Relaxed structures from a DFT study of Al on B's site at the intrinsic stacking fault on (111) in BN (F-43m)

They can include metastable forms and reference structures, such as a clean host or a free molecule. Learned potentials proposed many of the starting structures, and made any amorphous part.

A guest at one site (AlB131N132), relaxed in r2SCAN:
264
Lattice="7.6573 -4.4209 0 0 8.8419 0 0 0 22.9619" pbc="T T T"
N 3.83 -2.211 1.546
N 6.382 -2.211 1.546
N 0.001 0 1.545
N 2.553 0 1.546
N 5.106 0 1.545
N 1.277 2.21 1.546
N 3.829 2.21 1.546
N 6.382 2.21 1.546
N 0.001 4.42 1.546
N 2.553 4.421 1.545
N 5.106 4.42 1.546
N 1.277 6.631 1.546
B 5.106 -2.948 2.065
B 1.277 -0.737 2.065
B 3.829 -0.737 2.065
B 6.382 -0.737 2.065
B 0.001 1.473 2.065
B 2.553 1.473 2.065
B 5.106 1.473 2.065
B 1.277 3.684 2.065
B 3.829 3.684 2.065
B 6.382 3.684 2.065
B 0.001 5.894 2.065
B 2.553 5.894 2.065
N 5.106 -2.948 3.626
N 1.277 -0.737 3.626
N 3.829 -0.737 3.626
N 6.382 -0.737 3.626
N 0.001 1.473 3.626
N 2.553 1.473 3.627
N 5.105 1.473 3.626
N 1.277 3.683 3.626
N 3.829 3.683 3.626
N 6.382 3.684 3.626
N 0.001 5.894 3.626
N 2.553 5.894 3.626
B 6.382 -3.685 4.145
B 2.553 -1.474 4.146
B 5.106 -1.474 4.145
B 1.277 0.737 4.146
B 3.829 0.737 4.146
B 6.382 0.736 4.145
B 0.001 2.947 4.146
B 2.553 2.947 4.146
B 5.105 2.947 4.146
B 1.277 5.157 4.145
B 3.829 5.157 4.145
B 0.001 7.368 4.145
N 6.382 -3.684 5.706
N 2.553 -1.474 5.707
N 5.105 -1.474 5.705
N 1.277 0.737 5.708
N 3.829 0.737 5.708
N 6.382 0.737 5.705
N 0.001 2.947 5.707
N 2.553 2.947 5.708
N 5.105 2.947 5.707
N 1.277 5.157 5.706
N 3.83 5.157 5.706
N 0.001 7.368 5.705
B 6.381 -2.21 6.225
B 0.001 -0.001 6.226
B 2.553 0.001 6.229
B 5.106 -0.001 6.226
B 1.278 2.21 6.229
B 3.829 2.21 6.229
B 6.383 2.211 6.225
B 0 4.421 6.225
B 2.553 4.421 6.226
B 5.107 4.421 6.225
B 1.277 6.63 6.225
B 3.829 6.63 6.225
N 6.38 -2.21 7.785
N 2.553 0 7.793
N 5.107 -0.001 7.787
N 7.656 0.001 7.785
N 1.277 2.21 7.793
N 3.829 2.21 7.793
N 6.384 2.211 7.785
N 2.553 4.422 7.787
N 5.108 4.421 7.785
N 1.277 6.629 7.785
N 3.829 6.629 7.785
N 0 8.841 7.787
B 5.106 -2.948 8.305
B 7.653 -2.946 8.304
B 3.831 -0.742 8.304
B 6.382 -0.737 8.307
B 2.553 1.473 8.321
B 5.111 1.475 8.304
B 1.273 3.687 8.304
B 3.833 3.687 8.304
B 6.382 3.684 8.307
B 0.001 5.894 8.305
B 2.553 5.894 8.307
B 1.276 8.099 8.304
N 5.106 -2.948 9.867
N 7.645 -2.947 9.859
N 3.835 -0.749 9.859
N 6.384 -0.738 9.872
N 2.553 1.473 9.899
N 5.119 1.474 9.859
N 1.27 3.695 9.859
N 3.837 3.695 9.859
N 6.38 3.683 9.872
N 0.001 5.894 9.867
N 2.553 5.896 9.872
N 1.271 8.093 9.859
B 2.553 -1.473 10.394
B 5.113 -1.483 10.397
B 1.235 0.712 10.381
B 3.872 0.712 10.381
B 6.393 0.734 10.397
B 0.002 2.946 10.394
B 5.105 2.946 10.394
B 7.651 2.938 10.397
B 2.553 2.996 10.381
B 1.273 5.168 10.397
B 3.833 5.168 10.397
B 6.371 5.155 10.397
N 1.116 0.643 11.916
N 3.991 0.643 11.916
N 2.553 3.133 11.916
N 2.553 -1.466 11.973
N 5.129 -1.5 11.978
N 6.416 0.729 11.978
N 0.008 2.943 11.973
N 5.099 2.943 11.973
N 7.635 2.921 11.978
N 1.266 5.191 11.978
N 3.84 5.191 11.978
N 6.348 5.15 11.978
B 7.614 -2.969 12.498
B 5.106 -2.948 12.509
B 3.87 -0.765 12.498
B 6.394 -0.744 12.506
Al 2.553 1.473 12.487
B 5.15 1.452 12.498
B 1.274 3.733 12.498
B 3.833 3.733 12.498
B 6.37 3.677 12.506
B 0.001 5.894 12.509
B 2.553 5.908 12.506
B 1.236 8.077 12.498
N 7.656 -2.952 14.088
N 5.106 -2.948 14.09
N 3.834 -0.737 14.088
N 6.385 -0.739 14.085
N 5.108 1.469 14.088
N 1.279 3.688 14.088
N 3.827 3.688 14.088
N 6.379 3.682 14.085
N 0.001 5.894 14.09
N 2.553 5.898 14.085
N 1.273 8.104 14.088
N 2.553 1.473 14.254
B 2.553 -1.473 14.609
B 5.109 -1.475 14.615
B 6.385 0.734 14.615
B 0.002 2.946 14.609
B 5.105 2.946 14.609
B 7.655 2.946 14.615
B 1.278 5.161 14.615
B 3.829 5.161 14.614
B 6.379 5.155 14.615
B 1.268 0.731 14.655
B 3.838 0.731 14.655
B 2.553 2.957 14.655
N 2.553 -1.472 16.176
N 5.109 -1.475 16.179
N 1.263 0.728 16.205
N 3.844 0.728 16.205
N 6.384 0.734 16.179
N 0.002 2.946 16.176
N 5.104 2.946 16.176
N 7.655 2.946 16.179
N 2.553 2.963 16.205
N 1.278 5.16 16.179
N 3.829 5.16 16.179
N 6.38 5.155 16.179
B 3.83 -2.21 16.698
B 6.383 -2.212 16.698
B 2.553 -0.004 16.71
B 5.112 -0.004 16.711
B 1.274 2.212 16.71
B 3.832 2.212 16.71
B 6.381 2.209 16.698
B 0.003 4.421 16.698
B 2.553 4.428 16.711
B 5.104 4.421 16.698
B 7.652 4.417 16.711
B 1.276 6.632 16.698
N 3.83 -2.21 18.262
N 6.383 -2.212 18.262
N 2.553 -0.002 18.268
N 5.11 -0.003 18.269
N 1.276 2.211 18.268
N 3.831 2.211 18.268
N 6.381 2.209 18.262
N 0.002 4.42 18.262
N 2.553 4.426 18.269
N 5.105 4.42 18.262
N 7.654 4.418 18.269
N 1.277 6.632 18.262
B 5.106 -2.948 18.782
B 3.831 -0.738 18.786
B 6.384 -0.738 18.785
B -0.001 1.472 18.786
B 2.553 1.473 18.786
B 5.107 1.472 18.786
B 1.277 3.686 18.786
B 3.83 3.686 18.786
B 6.38 3.682 18.785
B 0.001 5.894 18.782
B 2.553 5.897 18.785
B 1.276 8.104 18.786
N 5.106 -2.948 20.344
N 1.277 -0.738 20.347
N 3.83 -0.738 20.347
N 6.383 -0.738 20.346
N 0 1.473 20.347
N 2.553 1.473 20.347
N 5.106 1.473 20.347
N 1.277 3.684 20.347
N 3.83 3.684 20.347
N 6.38 3.683 20.346
N 0.001 5.894 20.344
N 2.553 5.896 20.346
B 6.381 -3.685 20.865
B 2.553 -1.474 20.866
B 5.106 -1.474 20.865
B 1.277 0.736 20.866
B 3.83 0.736 20.866
B 6.383 0.736 20.865
B 0.001 2.947 20.866
B 2.553 2.947 20.866
B 5.105 2.947 20.866
B 1.277 5.158 20.865
B 3.83 5.158 20.865
B 0 7.367 20.865
N 6.382 -3.685 22.427
N 2.553 -1.474 22.427
N 5.106 -1.474 22.427
N 1.277 0.736 22.427
N 3.83 0.736 22.427
N 6.382 0.736 22.427
N 0.001 2.947 22.427
N 2.553 2.947 22.427
N 5.105 2.947 22.427
N 1.277 5.158 22.427
N 3.83 5.158 22.427
N 0.001 7.368 22.427
B 3.83 -2.211 22.946
B 6.382 -2.211 22.946
B 0.001 -0.001 22.946
B 2.553 0 22.947
B 5.106 -0.001 22.946
B 1.277 2.21 22.947
B 3.829 2.21 22.947
B 6.382 2.21 22.946
B 0.001 4.421 22.946
B 2.553 4.421 22.946
B 5.106 4.421 22.946
B 1.277 6.631 22.946

A guest at one site (AlB131N132), relaxed in r2SCAN:
264
Lattice="7.6573 -4.4209 0 0 8.8419 0 0 0 22.9619" pbc="T T T"
N 3.829 -2.21 1.541
N 6.382 -2.21 1.542
N 0.001 0 1.541
N 2.553 0 1.541
N 5.105 0 1.541
N 1.277 2.21 1.541
N 3.829 2.21 1.542
N 6.382 2.21 1.541
N 0.001 4.421 1.541
N 2.553 4.421 1.541
N 5.106 4.421 1.541
N 1.277 6.631 1.542
B 5.105 -2.947 2.061
B 1.277 -0.737 2.061
B 3.829 -0.737 2.06
B 6.382 -0.737 2.061
B 0.001 1.474 2.061
B 2.553 1.474 2.061
B 5.106 1.474 2.061
B 1.277 3.684 2.06
B 3.829 3.684 2.061
B 6.382 3.684 2.06
B 0.001 5.894 2.061
B 2.553 5.894 2.061
N 5.105 -2.947 3.622
N 1.277 -0.737 3.622
N 3.828 -0.736 3.62
N 6.381 -0.737 3.622
N 0.001 1.474 3.622
N 2.553 1.474 3.622
N 5.106 1.474 3.622
N 1.277 3.683 3.62
N 3.83 3.684 3.622
N 6.383 3.685 3.62
N 0.001 5.894 3.622
N 2.553 5.894 3.622
B 6.382 -3.684 4.141
B 2.553 -1.474 4.141
B 5.103 -1.472 4.139
B 1.277 0.737 4.142
B 3.829 0.737 4.141
B 6.382 0.737 4.142
B 0.001 2.947 4.141
B 2.553 2.947 4.141
B 5.108 2.949 4.139
B 1.277 5.155 4.139
B 3.829 5.158 4.142
B 0.001 7.368 4.141
N 6.381 -3.683 5.701
N 5.1 -1.47 5.698
N 1.277 0.737 5.706
N 3.83 0.738 5.701
N 6.382 0.737 5.704
N -0.001 2.947 5.701
N 2.554 2.947 5.701
N 5.111 2.951 5.698
N 1.277 5.151 5.698
N 3.829 5.158 5.704
N 0.002 7.367 5.701
N 2.552 7.367 5.701
B 3.826 -2.21 6.222
B 6.372 -2.205 6.214
B 0 0 6.224
B 2.553 0 6.224
B 5.103 0.002 6.222
B 1.277 2.211 6.224
B 3.839 2.216 6.214
B 6.385 2.211 6.222
B 0 4.418 6.222
B 2.554 4.418 6.222
B 5.108 4.423 6.222
B 1.277 6.62 6.214
N 6.362 -2.199 7.763
N 2.555 -0.001 7.789
N 5.102 0.005 7.787
N 7.655 -0.005 7.787
N 1.277 2.213 7.789
N 3.849 2.222 7.763
N 6.388 2.211 7.787
N 2.556 4.416 7.787
N 5.109 4.426 7.787
N 7.656 4.42 7.789
N 1.277 6.608 7.763
N 3.823 6.632 7.787
B 5.095 -2.942 8.305
B 7.623 -2.927 8.287
B 3.827 -0.736 8.31
B 6.372 -0.731 8.305
B 2.588 1.494 8.287
B 5.116 1.479 8.305
B 1.277 3.682 8.31
B 3.839 3.69 8.305
B 6.384 3.685 8.31
B 0 5.883 8.305
B 2.553 5.883 8.305
B 1.277 8.065 8.287
N 7.509 -2.861 9.817
N 2.702 1.559 9.817
N 1.277 7.933 9.817
N 3.824 -0.734 9.876
N 6.359 -0.715 9.876
N 7.65 1.443 9.876
N 5.136 1.482 9.876
N 1.277 3.678 9.876
N 3.852 3.706 9.876
N 6.387 3.687 9.876
N 2.561 5.864 9.876
N 5.075 5.903 9.876
B 5.094 -1.467 10.404
B 7.619 -1.448 10.394
Al 1.277 0.737 10.415
B 6.382 0.737 10.402
B 3.871 0.758 10.394
B 7.655 2.901 10.394
B 2.592 2.973 10.394
B 5.117 2.954 10.404
B 1.277 5.144 10.404
B 3.829 5.158 10.402
B 6.34 5.179 10.394
B 2.556 7.322 10.394
N 6.38 -3.68 11.987
N 5.103 -1.472 11.984
N 7.654 -1.474 11.987
N 3.831 0.741 11.987
N 6.382 0.737 11.986
N 2.557 2.946 11.987
N 5.108 2.949 11.984
N 1.277 5.155 11.985
N 3.829 5.158 11.986
N 0.003 7.365 11.987
N 2.55 7.365 11.987
N 1.277 0.737 12.166
B 5.103 -2.946 12.517
B 3.829 -0.737 12.514
B 6.379 -0.735 12.517
B 5.108 1.475 12.517
B 1.277 3.684 12.514
B 3.832 3.686 12.517
B 6.382 3.684 12.514
B 0 5.892 12.517
B 2.553 5.892 12.517
B 7.648 -2.942 12.564
B 2.563 1.479 12.564
B 1.277 8.094 12.564
N 5.103 -2.946 14.093
N 7.644 -2.939 14.124
N 3.827 -0.735 14.093
N 6.379 -0.735 14.093
N 2.567 1.482 14.124
N 5.108 1.475 14.093
N 1.277 3.681 14.093
N 3.832 3.686 14.093
N 6.384 3.685 14.093
N 0 5.892 14.093
N 2.553 5.892 14.093
N 1.277 8.089 14.124
B 5.103 -1.472 14.616
B 7.654 -1.469 14.627
B 1.277 0.737 14.636
B 3.835 0.738 14.627
B 6.382 0.737 14.617
B 5.108 2.948 14.616
B 7.656 2.942 14.627
B 2.557 2.951 14.627
B 1.277 5.155 14.616
B 3.829 5.158 14.617
B 6.376 5.159 14.627
B 2.555 7.363 14.627
N 2.556 -1.476 16.185
N 5.106 -1.474 16.179
N 1.277 0.737 16.188
N 3.833 0.735 16.185
N 6.382 0.737 16.18
N 5.105 2.947 16.179
N 7.655 2.945 16.185
N 0 2.951 16.185
N 2.554 2.951 16.185
N 1.277 5.158 16.179
N 3.829 5.158 16.18
N 6.378 5.156 16.185
B 3.831 -2.211 16.702
B 6.381 -2.21 16.702
B 2.555 -0.001 16.704
B 5.107 -0.001 16.702
B 1.277 2.213 16.704
B 3.83 2.211 16.702
B 6.38 2.21 16.702
B 0.001 4.423 16.702
B 2.553 4.423 16.702
B 5.104 4.42 16.702
B 7.656 4.42 16.704
B 1.277 6.63 16.702
N 3.83 -2.211 18.263
N 6.381 -2.21 18.263
N 0 0 18.264
N 2.554 0 18.264
N 5.106 -0.001 18.263
N 1.277 2.211 18.264
N 3.83 2.211 18.263
N 6.381 2.21 18.263
N 0.001 4.422 18.263
N 2.553 4.422 18.263
N 5.105 4.42 18.263
N 1.277 6.631 18.263
B 5.105 -2.948 18.782
B 1.277 -0.737 18.782
B 3.83 -0.737 18.783
B 6.382 -0.737 18.782
B 0 1.474 18.782
B 2.553 1.474 18.782
B 5.105 1.473 18.782
B 1.277 3.685 18.783
B 3.829 3.684 18.782
B 6.381 3.684 18.783
B 0 5.895 18.782
B 2.553 5.895 18.782
N 5.106 -2.947 20.343
N 1.277 -0.737 20.343
N 3.83 -0.737 20.343
N 6.382 -0.737 20.343
N 0.001 1.474 20.343
N 2.553 1.474 20.343
N 5.105 1.473 20.343
N 1.277 3.684 20.343
N 3.829 3.684 20.343
N 6.381 3.684 20.343
N 0.001 5.895 20.343
N 2.553 5.895 20.343
B 6.382 -3.684 20.863
B 2.553 -1.474 20.863
B 5.106 -1.474 20.863
B 1.277 0.737 20.862
B 3.829 0.737 20.863
B 6.382 0.737 20.863
B 0.001 2.947 20.863
B 2.553 2.947 20.863
B 5.105 2.947 20.863
B 1.277 5.158 20.863
B 3.829 5.158 20.863
B 0.001 7.368 20.863
N 6.382 -3.684 22.423
N 2.553 -1.474 22.423
N 5.106 -1.474 22.423
N 1.277 0.737 22.423
N 3.829 0.737 22.423
N 6.382 0.737 22.423
N 0.001 2.947 22.423
N 2.553 2.947 22.423
N 5.105 2.947 22.423
N 1.277 5.158 22.423
N 3.829 5.158 22.423
N 0.001 7.368 22.423
B 3.829 -2.211 22.943
B 6.382 -2.21 22.943
B 0.001 0 22.942
B 2.553 0 22.942
B 5.106 0 22.943
B 1.277 2.21 22.942
B 3.829 2.21 22.943
B 6.382 2.21 22.943
B 0.001 4.421 22.943
B 2.553 4.421 22.943
B 5.105 4.421 22.943
B 1.277 6.631 22.943

A guest at one site (AlB131N132), relaxed in r2SCAN:
264
Lattice="7.6573 -4.4209 0 0 8.8419 0 0 0 22.9619" pbc="T T T"
N 3.829 -2.211 1.549
N 6.382 -2.211 1.549
N 0 -0.001 1.549
N 2.553 -0.001 1.549
N 5.106 -0.001 1.549
N 1.277 2.21 1.549
N 3.829 2.21 1.549
N 6.381 2.21 1.549
N 0.001 4.421 1.549
N 2.553 4.421 1.549
N 5.105 4.42 1.549
N 1.277 6.631 1.549
B 5.105 -2.948 2.068
B 1.277 -0.737 2.068
B 3.829 -0.738 2.068
B 6.382 -0.738 2.068
B 0.001 1.473 2.068
B 2.553 1.473 2.068
B 5.105 1.473 2.068
B 1.277 3.684 2.068
B 3.829 3.683 2.068
B 6.381 3.683 2.068
B 0 5.894 2.068
B 2.553 5.894 2.068
N 5.105 -2.948 3.629
N 1.277 -0.737 3.629
N 3.829 -0.738 3.629
N 6.382 -0.738 3.629
N 0.001 1.473 3.629
N 2.553 1.473 3.629
N 5.105 1.473 3.629
N 1.277 3.684 3.629
N 3.829 3.683 3.629
N 6.382 3.683 3.629
N 0 5.894 3.629
N 2.553 5.894 3.629
B 6.382 -3.685 4.149
B 2.553 -1.474 4.149
B 5.106 -1.474 4.149
B 1.277 0.736 4.149
B 3.829 0.736 4.149
B 6.382 0.736 4.148
B 0.001 2.947 4.149
B 2.553 2.947 4.149
B 5.105 2.946 4.149
B 1.277 5.157 4.149
B 3.829 5.157 4.148
B 0.001 7.368 4.149
N 6.382 -3.685 5.71
N 2.553 -1.474 5.71
N 5.106 -1.474 5.71
N 1.277 0.736 5.71
N 3.829 0.736 5.71
N 6.382 0.736 5.709
N 0.001 2.946 5.71
N 2.553 2.946 5.71
N 5.105 2.946 5.71
N 1.277 5.157 5.71
N 3.829 5.157 5.709
N 0.001 7.368 5.71
B 3.829 -2.211 6.229
B 6.382 -2.211 6.23
B 0.001 -0.001 6.23
B 2.553 -0.001 6.23
B 5.105 -0.001 6.229
B 1.277 2.21 6.23
B 3.829 2.21 6.23
B 6.382 2.21 6.229
B 0 4.42 6.229
B 2.553 4.42 6.229
B 5.105 4.42 6.229
B 1.277 6.631 6.23
N 3.829 -2.211 7.789
N 6.382 -2.211 7.791
N 0.001 -0.001 7.792
N 2.553 -0.001 7.792
N 5.105 0 7.789
N 1.277 2.21 7.792
N 3.829 2.21 7.791
N 6.382 2.21 7.789
N 0 4.42 7.789
N 2.553 4.42 7.789
N 5.105 4.42 7.789
N 1.277 6.631 7.791
B 5.105 -2.948 8.308
B 1.277 -0.737 8.312
B 3.83 -0.738 8.309
B 6.381 -0.737 8.308
B 0.001 1.472 8.312
B 2.552 1.472 8.312
B 5.106 1.473 8.308
B 1.277 3.684 8.309
B 3.83 3.684 8.308
B 6.381 3.683 8.309
B 0.001 5.893 8.308
B 2.553 5.893 8.308
N 5.104 -2.947 9.869
N 1.277 -0.737 9.876
N 3.831 -0.738 9.868
N 6.38 -0.737 9.869
N 0.001 1.473 9.876
N 2.553 1.473 9.876
N 5.107 1.474 9.869
N 1.277 3.685 9.868
N 3.83 3.684 9.869
N 6.38 3.682 9.868
N 0 5.892 9.869
N 2.553 5.892 9.869
B 5.106 -1.474 10.395
B 1.277 0.736 10.407
B 3.834 0.734 10.392
B 6.382 0.736 10.393
B 5.105 2.947 10.395
B 7.654 2.943 10.392
B -0.001 2.952 10.392
B 2.554 2.952 10.392
B 1.277 5.157 10.395
B 3.829 5.157 10.393
B 6.376 5.155 10.392
B 2.557 7.364 10.392
N 5.104 -1.474 11.972
N 7.652 -1.462 11.959
N 1.277 0.736 11.999
N 3.843 0.735 11.959
N 6.382 0.736 11.967
N 5.107 2.947 11.972
N 7.65 2.936 11.959
N 2.558 2.959 11.959
N 1.277 5.155 11.972
N 3.829 5.157 11.967
N 6.368 5.156 11.959
N 2.561 7.357 11.959
B 7.614 -2.923 12.484
B 3.829 -0.737 12.497
B 6.374 -0.729 12.5
B 2.596 1.498 12.484
B 5.116 1.475 12.5
B 7.654 1.462 12.5
B 1.277 3.683 12.497
B 3.836 3.692 12.5
B 6.382 3.684 12.497
B 2.557 5.883 12.5
B 5.094 5.896 12.5
B 1.277 8.054 12.484
N 7.496 -2.855 14.017
N 2.715 1.566 14.017
N 1.277 7.917 14.017
N 3.823 -0.734 14.075
N 6.359 -0.712 14.081
N 7.647 1.44 14.081
N 5.139 1.48 14.081
N 1.277 3.676 14.075
N 3.852 3.709 14.081
N 6.388 3.687 14.075
N 2.564 5.861 14.081
N 5.072 5.901 14.081
B 5.094 -1.468 14.605
B 7.62 -1.445 14.597
Al 1.277 0.736 14.575
B 6.382 0.736 14.608
B 3.873 0.755 14.597
B 7.652 2.899 14.597
B 2.591 2.976 14.597
B 5.117 2.953 14.605
B 1.277 5.144 14.605
B 3.829 5.157 14.608
B 6.337 5.176 14.597
B 2.559 7.32 14.597
N 6.379 -3.682 16.174
N 5.102 -1.472 16.172
N 7.654 -1.474 16.174
N 3.832 0.739 16.174
N 6.382 0.736 16.177
N 2.557 2.947 16.174
N 5.109 2.949 16.172
N 1.277 5.153 16.172
N 3.829 5.157 16.177
N 0.002 7.364 16.174
N 2.551 7.364 16.174
N 1.277 0.736 16.339
B 6.379 -2.209 16.696
B 2.56 -0.005 16.737
B 5.106 0 16.698
B 1.277 2.218 16.737
B 3.832 2.211 16.696
B 6.382 2.209 16.698
B 0 4.42 16.698
B 2.554 4.42 16.698
B 5.105 4.421 16.698
B 7.651 4.416 16.737
B 1.277 6.627 16.696
B 3.829 6.63 16.698
N 3.831 -2.212 18.263
N 6.381 -2.211 18.262
N 2.567 -0.009 18.288
N 5.107 -0.002 18.263
N 1.277 2.226 18.288
N 3.83 2.21 18.262
N 6.38 2.209 18.263
N 0.001 4.422 18.263
N 2.553 4.422 18.263
N 5.104 4.419 18.263
N 7.643 4.412 18.288
N 1.277 6.63 18.262
B 7.654 -2.946 18.794
B 3.835 -0.741 18.795
B 6.382 -0.737 18.783
B 2.556 1.475 18.794
B 5.106 1.472 18.783
B 1.277 3.69 18.795
B 3.828 3.684 18.783
B 6.376 3.68 18.795
B 0 5.894 18.783
B 2.554 5.894 18.783
B 5.105 5.893 18.783
B 1.277 8.1 18.794
N 5.106 -2.949 20.347
N 6.382 -0.738 20.347
N 5.105 1.472 20.347
N 3.828 3.683 20.347
N 0 5.895 20.347
N 2.553 5.895 20.347
N 7.656 -2.947 20.352
N 3.834 -0.74 20.353
N 2.554 1.474 20.352
N 1.277 3.689 20.353
N 6.377 3.681 20.353
N 1.277 8.103 20.352
B 2.554 -1.475 20.87
B 5.107 -1.475 20.869
B 1.277 0.736 20.87
B 3.831 0.735 20.87
B 6.382 0.736 20.866
B 0 2.948 20.87
B 2.553 2.948 20.87
B 5.103 2.945 20.869
B 7.656 2.946 20.87
B 1.277 5.159 20.869
B 3.829 5.157 20.866
B 6.38 5.156 20.87
N 2.553 -1.475 22.431
N 5.107 -1.475 22.43
N 1.277 0.736 22.43
N 3.83 0.736 22.431
N 6.382 0.736 22.429
N 0 2.947 22.431
N 2.553 2.947 22.431
N 5.104 2.946 22.43
N 1.277 5.159 22.43
N 3.829 5.157 22.429
N 6.381 5.157 22.431
N 0 7.367 22.431
B 3.83 -2.211 22.949
B 0 -0.001 22.95
B 2.553 -0.001 22.95
B 5.106 -0.001 22.949
B 1.277 2.21 22.95
B 6.381 2.209 22.949
B 0.001 4.421 22.949
B 2.553 4.421 22.949
B 5.105 4.42 22.949
B 6.382 -2.211 22.95
B 3.829 2.21 22.95
B 1.277 6.631 22.95
